Crystal record: Sr3Sc2O5S (P4/mmm)

This crystal was built from Sr3Sc2O5Te (P4/mmm; itself a constructed crystal) by replacing Te by S.

Method
r2SCAN: meta-GGA DFT (our DFT code), gave the structure
HSE06: hybrid DFT (our DFT code), at the r2SCAN geometry
PBEsol: plane-wave DFT (our DFT code), relaxed for itself

Computing times, on virtual CPUs of a shared AMD EPYC server
Method | k-points | One run
r2SCAN (our DFT code) | 6×6×2 | 24 s on 1 CPU
PBEsol (our DFT code) | 6×6×2 | 19 s on 1 CPU
r2SCAN+D3(BJ)-ATM (our DFT code) | 6×6×2 | 18 s on 1 CPU
B3PW91 (VASP) | 3×3×1 | not given
HSE06 (our DFT code) | 3×3×1 | 20 s on 1 CPU
HSE06+BSE (VASP) | 7×7×3 | not given
One run is the wall time to compute the 11-atom cell from scratch, at fixed geometry with those k-points, plus any analysis of its bands, orbitals and charges, which differs between methods. The time of a method with +BSE in its name includes its semilocal bands and screening, but not the run whose gap it borrows.

The formation energy's elemental references include the S8 molecule.

Structure
data_Sr3Sc2O5S
_symmetry_space_group_name_H-M 'P4/mmm'
_symmetry_Int_Tables_number 123
_cell_length_a 4.069
_cell_length_b 4.069
_cell_length_c 10.796
_cell_angle_alpha 90
_cell_angle_beta 90
_cell_angle_gamma 90
loop_
_atom_site_label
_atom_site_fract_x
_atom_site_fract_y
_atom_site_fract_z
O1 0.5 0.5 0
O2 0 0.5 0.207
Sc1 0.5 0.5 0.1832
Sr1 0 0 0
Sr2 0 0 0.3456
S1 0.5 0.5 0.5

Sc has 5 O at 1.98 to 2.05 and 1 S at 3.42 Å.

Properties
Property | Method and value
Band gap (eV) | r2SCAN gives 4.04, HSE06 gives 4.67, PBEsol gives 3.45
Formation energy (eV/atom) | r2SCAN gives −3.273, PBEsol gives −3.057
Volume per atom (Å³) | r2SCAN gives 16.25, PBEsol gives 15.91
Bulk modulus (GPa) | PBEsol gives 92
Harmonic-mean electron mass (m_e) | PBEsol gives 0.616
Mean electronic permittivity | r2SCAN gives 4.20, PBEsol gives 4.65

In r2SCAN the gap is direct; the valence edge is mainly S p. N12 in the program VASP disagrees on the harmonic-mean electron mass, giving 0.818 m_e. Excitons were added by the Bethe-Salpeter equation (HSE06+BSE, in VASP), on r2SCAN bands moved rigidly to the gap of HSE06. The equation's k-mesh and limited bands can put its refractive index 5% off, or 10% near the absorption edge. HSE06's gap is often 1 to 3 eV too narrow in a wide-gap crystal, and about 1 eV in a thin film, which puts the excitons too low by as much, and an index up to 15% too high. In HSE06+BSE, the mean refractive index at 589 nm is 2.17.

Stability
At 0 K, r2SCAN finds no imaginary vibration at the zone centre, though PBEsol finds a vibration that is very soft or unstable.